Relaxed structures: I41/amd Sn(100) on Fm-3m ZrC(100)

6 cells of Sn(100) on 10 of ZrC(100), with [01-1] along [011]; the film is strained by +2.1% and −2.8% in the plane and +0.9% along its normal. The learned potential PET-MAD placed the film on the substrate, for up to three pairs of terminations. DFT then relaxed up to 6 Å on each side of the interface, with the rest of the substrate held and the rest of the film rigid, and the same atoms of each slab alone.

The interface (C50Sn48Zr50), relaxed in r2SCAN+rVV10:
148
Lattice="-6.6543 0 0 -3.3272 -16.6358 0 0 0 34.56" pbc="T T F"
C -8.319 -14.976 6.821
C -4.992 -14.976 6.821
C -8.319 -11.648 6.821
C -4.992 -11.648 6.821
C -4.992 -8.321 6.821
C -1.665 -8.321 6.821
C -4.992 -4.994 6.821
C -1.665 -4.994 6.821
C -4.992 -1.667 6.821
C -1.665 -1.667 6.821
Zr -6.657 -13.309 6.897
Zr -3.33 -13.309 6.897
Zr -6.657 -9.982 6.897
Zr -3.33 -9.982 6.897
Zr -6.657 -6.655 6.897
Zr -3.33 -6.655 6.897
Zr -6.657 -3.328 6.897
Zr -3.33 -3.328 6.897
Zr -3.33 -0.001 6.897
Zr -0.003 -0.001 6.897
Zr -8.319 -14.971 9.19
Zr -4.992 -14.971 9.19
C -6.657 -13.31 9.152
C -3.33 -13.31 9.152
Zr -8.319 -11.644 9.19
Zr -4.992 -11.644 9.19
C -6.657 -9.983 9.152
C -3.33 -9.983 9.152
Zr -4.992 -8.317 9.19
Zr -1.665 -8.317 9.19
C -6.657 -6.656 9.152
C -3.33 -6.656 9.152
Zr -4.992 -4.99 9.19
Zr -1.665 -4.99 9.19
C -6.657 -3.329 9.152
C -3.33 -3.329 9.152
Zr -4.992 -1.663 9.19
Zr -1.665 -1.663 9.19
C -3.33 -0.002 9.152
C -0.003 -0.002 9.152
C -8.318 -14.972 11.51
C -4.991 -14.972 11.51
Zr -6.654 -13.309 11.51
Zr -3.327 -13.309 11.51
C -8.318 -11.645 11.51
C -4.991 -11.645 11.51
Zr -6.654 -9.982 11.51
Zr -3.327 -9.982 11.51
C -4.991 -8.318 11.51
C -1.664 -8.318 11.51
Zr -6.654 -6.654 11.51
Zr -3.327 -6.654 11.51
C -4.991 -4.991 11.51
C -1.664 -4.991 11.51
Zr -6.654 -3.327 11.51
Zr -3.327 -3.327 11.51
C -4.991 -1.664 11.51
C -1.664 -1.664 11.51
Zr -3.327 0 11.51
Zr 0 0 11.51
Zr -8.318 -14.974 13.84
Zr -4.989 -14.974 13.841
Zr -8.317 -11.66 13.834
Zr -4.992 -11.66 13.833
Zr -8.318 -8.323 13.846
Zr -4.991 -8.323 13.844
Zr -4.991 -4.988 13.847
Zr -1.664 -4.988 13.845
Zr -4.99 -1.652 13.836
Zr -1.667 -1.652 13.834
C -6.654 -13.312 13.887
C -3.327 -13.313 13.885
C -6.654 -9.982 13.888
C -3.328 -9.982 13.884
C -6.655 -6.655 13.932
C -3.327 -6.654 13.929
C -6.655 -3.328 13.884
C -3.327 -3.328 13.893
C -3.327 0.001 13.886
C 0 0.001 13.888
Zr -6.655 -16.626 16.128
Zr -3.327 -16.63 16.132
Zr -6.654 -13.32 16.13
Zr -3.327 -13.323 16.126
Zr -6.652 -10.025 16.102
Zr -3.328 -10.03 16.092
Zr -6.655 -6.656 16.147
Zr -6.659 -3.282 16.091
Zr -3.327 -3.293 16.109
C -8.315 -14.974 16.171
C -4.99 -14.974 16.17
C -8.319 -11.667 16.165
C -4.989 -11.665 16.172
C -8.316 -8.328 16.209
C -4.991 -8.323 16.222
Zr -3.326 -6.655 16.154
C -4.989 -4.982 16.21
C -1.669 -4.987 16.231
C -4.994 -1.645 16.167
C -1.664 -1.648 16.172
Sn -8.345 -8.779 18.437
Sn -5.115 -4.553 18.449
Sn -8.32 -14.978 18.485
Sn -4.973 -14.983 18.485
Sn -8.327 -11.817 18.516
Sn -4.99 -11.821 18.531
Sn -4.958 -8.786 18.472
Sn -1.53 -4.556 18.508
Sn -4.955 -1.52 18.52
Sn -1.704 -1.515 18.53
Sn -3.349 -6.553 19.623
Sn -6.668 -6.9 20.085
Sn -8.42 -11.97 21.823
Sn -5.276 -1.265 21.83
Sn -7.01 -15.05 21.902
Sn -3.329 -14.822 21.921
Sn -5.301 -12.485 21.897
Sn -6.637 -9.503 21.95
Sn -6.979 -3.786 21.927
Sn -1.706 -0.734 21.893
Sn -3.701 -9.692 21.979
Sn -3.245 -3.478 21.994
Sn -2.102 -7.241 22.201
Sn -4.857 -5.928 22.2
Sn -3.63 -15.104 24.934
Sn -6.683 -14.725 24.936
Sn -8.621 -12.332 24.934
Sn -5.019 -11.952 24.936
Sn -6.957 -9.559 24.934
Sn -3.356 -9.18 24.936
Sn -5.294 -6.786 24.934
Sn -1.692 -6.407 24.936
Sn -3.63 -4.014 24.934
Sn -6.683 -3.634 24.936
Sn -1.966 -1.241 24.934
Sn -5.019 -0.862 24.936
Sn -6.926 -15.044 27.895
Sn -3.394 -14.775 27.892
Sn -5.262 -12.271 27.895
Sn -8.385 -12.002 27.892
Sn -3.598 -9.499 27.895
Sn -6.721 -9.229 27.892
Sn -1.935 -6.726 27.895
Sn -5.058 -6.457 27.892
Sn -6.926 -3.954 27.895
Sn -3.394 -3.684 27.892
Sn -5.262 -1.181 27.895
Sn -1.73 -0.911 27.892

The strained slab of I41/amd Sn(100) alone (Sn48), relaxed in r2SCAN+rVV10:
48
Lattice="-6.6543 0 0 -3.3272 -16.6358 0 0 0 22.4" pbc="T T F"
Sn -3.572 -14.999 6.725
Sn -6.772 -14.902 6.728
Sn -8.563 -12.226 6.725
Sn -5.109 -12.129 6.728
Sn -6.899 -9.454 6.725
Sn -3.445 -9.357 6.728
Sn -5.236 -6.681 6.725
Sn -1.782 -6.584 6.728
Sn -3.572 -3.909 6.725
Sn -6.772 -3.811 6.728
Sn -1.909 -1.136 6.725
Sn -5.109 -1.039 6.728
Sn -6.924 -15.043 9.682
Sn -3.42 -14.859 9.679
Sn -5.26 -12.271 9.682
Sn -8.411 -12.087 9.679
Sn -3.596 -9.498 9.682
Sn -6.747 -9.314 9.679
Sn -1.933 -6.725 9.682
Sn -5.084 -6.541 9.679
Sn -6.924 -3.953 9.682
Sn -3.42 -3.769 9.679
Sn -5.26 -1.18 9.682
Sn -1.757 -0.996 9.679
Sn -3.641 -15.141 12.673
Sn -6.694 -14.761 12.676
Sn -8.632 -12.368 12.673
Sn -5.03 -11.989 12.676
Sn -6.968 -9.595 12.673
Sn -3.367 -9.216 12.676
Sn -5.305 -6.823 12.673
Sn -1.703 -6.443 12.676
Sn -3.641 -4.05 12.673
Sn -6.694 -3.671 12.676
Sn -1.978 -1.277 12.673
Sn -5.03 -0.898 12.676
Sn -6.937 -15.08 15.634
Sn -3.405 -14.811 15.632
Sn -5.273 -12.308 15.634
Sn -8.396 -12.039 15.632
Sn -3.609 -9.535 15.634
Sn -6.732 -9.266 15.632
Sn -1.946 -6.763 15.634
Sn -5.069 -6.493 15.632
Sn -6.937 -3.99 15.634
Sn -3.405 -3.721 15.632
Sn -5.273 -1.217 15.634
Sn -1.741 -0.948 15.632
